Relaxed structures from a DFT study of these cases:
- As in place of one Si atom in the top plane of the Si-terminated hexagonal MoSi2(10-11) surface
- As in place of one Si atom 0.6 Å below the Si-terminated hexagonal MoSi2(10-11) surface
- As in place of one Si atom 2.7 Å below the Si-terminated hexagonal MoSi2(10-11) surface
- As in place of one Si atom 4.5 Å below the Si-terminated hexagonal MoSi2(10-11) surface

They can include metastable forms, forms that only their symmetry keeps from distorting, and reference structures, such as a clean host or a free molecule. Many lattices were held, and may come from another functional. Learned potentials proposed many of the starting structures, and made any amorphous part.

A slab (1 As, 18 Mo and 39 Si atoms), relaxed in rev-vdW-DF2 with the first 18 atoms held:
58
Lattice="8.0505 0 0 -2.6412 8.8361 0 0 0 23.8" pbc="T T F"
Si 4.406 2.539 5.5
Si 6.859 3.272 5.518
Si 3.085 6.957 5.5
Si 5.538 7.69 5.518
Si 1.932 0.578 6.096
Si 0.611 4.996 6.096
Mo 4.406 0.114 6.648
Si 6.879 0.835 6.639
Mo 3.085 4.532 6.648
Si 5.559 5.253 6.639
Mo 0.622 2.592 7.217
Mo -0.699 7.01 7.217
Si 3.085 2.107 7.795
Mo 5.548 2.862 7.786
Si 1.764 6.525 7.795
Mo 4.228 7.28 7.786
Si 0.632 0.189 8.338
Si -0.689 4.607 8.338
Si 5.499 0.478 8.894
Si 1.751 4.174 8.872
Si 4.181 4.895 8.891
Si 0.428 8.592 8.873
Si 7.309 2.182 9.498
Si 5.991 6.602 9.498
Si 4.21 2.441 10.05
Si 2.886 6.861 10.045
Mo 1.73 1.719 10.075
Mo 0.41 6.137 10.073
Mo 5.982 4.209 10.613
Mo 4.66 8.63 10.606
Mo 4.184 0.046 11.192
Si 0.4 3.709 11.205
Mo 2.868 4.46 11.188
Si -0.919 8.126 11.211
Si 4.642 6.197 11.732
Si 5.968 1.781 11.755
Si 0.356 1.346 12.323
Si -0.97 5.768 12.326
Si 2.823 2.093 12.386
Si 1.49 6.515 12.383
Si 4.621 3.83 13.019
Si 3.282 8.235 13.012
Mo -0.959 3.332 13.404
Mo 5.735 7.736 13.375
Si 1.498 4.059 13.496
Si 0.163 8.472 13.532
Mo 4.629 1.375 14.073
Mo 3.295 5.785 14.058
Mo 1.422 1.64 14.541
Mo 0.112 6.066 14.535
Si 7.086 0.861 14.769
Si 5.751 5.391 14.799
Si 3.217 3.352 15.153
Si 1.928 7.764 15.166
Si 5.77 3.1 15.685
Si -1.192 8.025 15.74
Si 4.49 7.461 15.763
As 0.105 3.563 15.861

A slab (1 As, 18 Mo and 39 Si atoms), relaxed in rev-vdW-DF2 with the first 18 atoms held:
58
Lattice="8.0505 0 0 -2.6412 8.8361 0 0 0 23.8" pbc="T T F"
Si 4.406 2.539 5.5
Si 6.859 3.272 5.518
Si 3.085 6.957 5.5
Si 5.538 7.69 5.518
Si 1.932 0.578 6.096
Si 0.611 4.996 6.096
Mo 4.406 0.114 6.648
Si 6.879 0.835 6.639
Mo 3.085 4.532 6.648
Si 5.559 5.253 6.639
Mo 0.622 2.592 7.217
Mo -0.699 7.01 7.217
Si 3.085 2.107 7.795
Mo 5.548 2.862 7.786
Si 1.764 6.525 7.795
Mo 4.228 7.28 7.786
Si 0.632 0.189 8.338
Si -0.689 4.607 8.338
Si 5.499 0.48 8.894
Si 1.749 4.173 8.877
Si 4.179 4.896 8.894
Si 0.428 8.593 8.872
Si 7.31 2.183 9.5
Si 5.991 6.601 9.498
Si 2.883 6.861 10.047
Mo 1.732 1.722 10.072
Si 4.205 2.443 10.053
Mo 0.41 6.135 10.073
Mo 5.981 4.209 10.605
Mo 4.661 8.625 10.608
Mo 4.184 0.045 11.188
Si 0.4 3.71 11.211
Mo 2.868 4.464 11.204
Si -0.917 8.122 11.214
Si 5.958 1.777 11.74
Si 4.648 6.194 11.733
Si 0.343 1.347 12.32
Si -0.971 5.758 12.331
Si 2.813 2.091 12.389
Si 1.494 6.514 12.382
Si 3.283 8.239 13.025
Si 4.593 3.83 13.053
Mo 7.055 3.318 13.365
Mo 5.737 7.729 13.373
Si 1.498 4.043 13.537
Si 0.159 8.475 13.526
Mo 4.621 1.374 14.068
Mo 3.29 5.814 14.062
Mo 1.422 1.643 14.532
Mo 0.129 6.061 14.537
Si 7.089 0.917 14.773
Si 5.78 5.356 14.809
Si 1.922 7.791 15.164
As 3.222 3.347 15.412
Si 5.868 3.076 15.747
Si 0.141 3.61 15.721
Si 4.514 7.471 15.732
Si -1.173 8.027 15.741

A slab (1 As, 18 Mo and 39 Si atoms), relaxed in rev-vdW-DF2 with the first 18 atoms held:
58
Lattice="8.0505 0 0 -2.6412 8.8361 0 0 0 23.8" pbc="T T F"
Si 4.406 2.539 5.5
Si 6.859 3.272 5.518
Si 3.085 6.957 5.5
Si 5.538 7.69 5.518
Si 1.932 0.578 6.096
Si 0.611 4.996 6.096
Mo 4.406 0.114 6.648
Si 6.879 0.835 6.639
Mo 3.085 4.532 6.648
Si 5.559 5.253 6.639
Mo 0.622 2.592 7.217
Mo -0.699 7.01 7.217
Si 3.085 2.107 7.795
Mo 5.548 2.862 7.786
Si 1.764 6.525 7.795
Mo 4.228 7.28 7.786
Si 0.632 0.189 8.338
Si -0.689 4.607 8.338
Si 5.503 0.481 8.892
Si 1.749 4.174 8.876
Si 4.178 4.899 8.893
Si 0.432 8.591 8.878
Si 7.319 2.183 9.491
Si 5.996 6.605 9.494
Si 4.2 2.446 10.045
Si 2.888 6.864 10.048
Mo 1.737 1.719 10.079
Mo 0.411 6.136 10.074
Mo 5.984 4.21 10.602
Mo 4.675 8.631 10.592
Mo 4.196 0.051 11.201
Si 0.4 3.702 11.22
Mo 2.861 4.468 11.201
Si -0.911 8.127 11.211
Si 5.972 1.816 11.712
Si 4.663 6.176 11.719
Si 0.351 1.347 12.342
Si -0.985 5.756 12.337
Si 2.816 2.101 12.395
Si 1.46 6.469 12.387
Si 4.594 3.833 13.051
As 3.275 8.26 13.099
Mo 7.051 3.312 13.388
Mo 5.738 7.73 13.367
Si 1.484 4.056 13.547
Si 0.157 8.477 13.538
Mo 4.604 1.388 14.086
Mo 3.3 5.793 14.096
Mo 0.112 6.063 14.547
Mo 1.444 1.652 14.553
Si 5.769 5.333 14.809
Si 7.107 1.054 14.996
Si 3.234 3.375 15.202
Si 1.839 7.787 15.29
Si -1.186 8.038 15.728
Si 5.795 3.087 15.786
Si 0.134 3.597 15.754
Si 4.514 7.529 15.757

A slab (1 As, 18 Mo and 39 Si atoms), relaxed in rev-vdW-DF2 with the first 18 atoms held:
58
Lattice="8.0505 0 0 -2.6412 8.8361 0 0 0 23.8" pbc="T T F"
Si 4.406 2.539 5.5
Si 6.859 3.272 5.518
Si 3.085 6.957 5.5
Si 5.538 7.69 5.518
Si 1.932 0.578 6.096
Si 0.611 4.996 6.096
Mo 4.406 0.114 6.648
Si 6.879 0.835 6.639
Mo 3.085 4.532 6.648
Si 5.559 5.253 6.639
Mo 0.622 2.592 7.217
Mo -0.699 7.01 7.217
Si 3.085 2.107 7.795
Mo 5.548 2.862 7.786
Si 1.764 6.525 7.795
Mo 4.228 7.28 7.786
Si 0.632 0.189 8.338
Si -0.689 4.607 8.338
Si 1.775 4.189 8.837
Si 5.488 0.463 8.892
Si 4.194 4.898 8.896
Si 0.425 8.593 8.875
Si 7.289 2.141 9.459
Si 5.994 6.607 9.504
Mo 1.741 1.717 10.083
Si 4.212 2.445 10.054
Mo 0.414 6.141 10.079
Si 2.888 6.863 10.053
Mo 5.984 4.214 10.62
Mo 4.666 8.633 10.605
Mo 4.191 0.044 11.196
As 0.413 3.7 11.236
Mo 2.876 4.465 11.19
Si -0.912 8.133 11.221
Si 4.637 6.204 11.749
Si 5.959 1.775 11.755
Si 0.347 1.292 12.371
Si 2.828 2.095 12.407
Si -0.995 5.8 12.358
Si 1.501 6.524 12.407
Si 4.608 3.834 13.044
Si 3.288 8.247 13.046
Mo -0.991 3.319 13.391
Mo -2.31 7.743 13.389
Si 0.169 8.479 13.552
Si 1.511 4.067 13.659
Mo 4.63 1.374 14.077
Mo 3.313 5.8 14.09
Mo 1.442 1.657 14.562
Mo 0.123 6.067 14.559
Si 7.094 0.933 14.824
Si 5.778 5.349 14.815
Si 3.29 3.34 15.225
Si 1.931 7.777 15.192
Si 5.822 3.065 15.762
Si 0.118 3.604 15.787
Si 4.515 7.492 15.764
Si -1.179 8.034 15.761
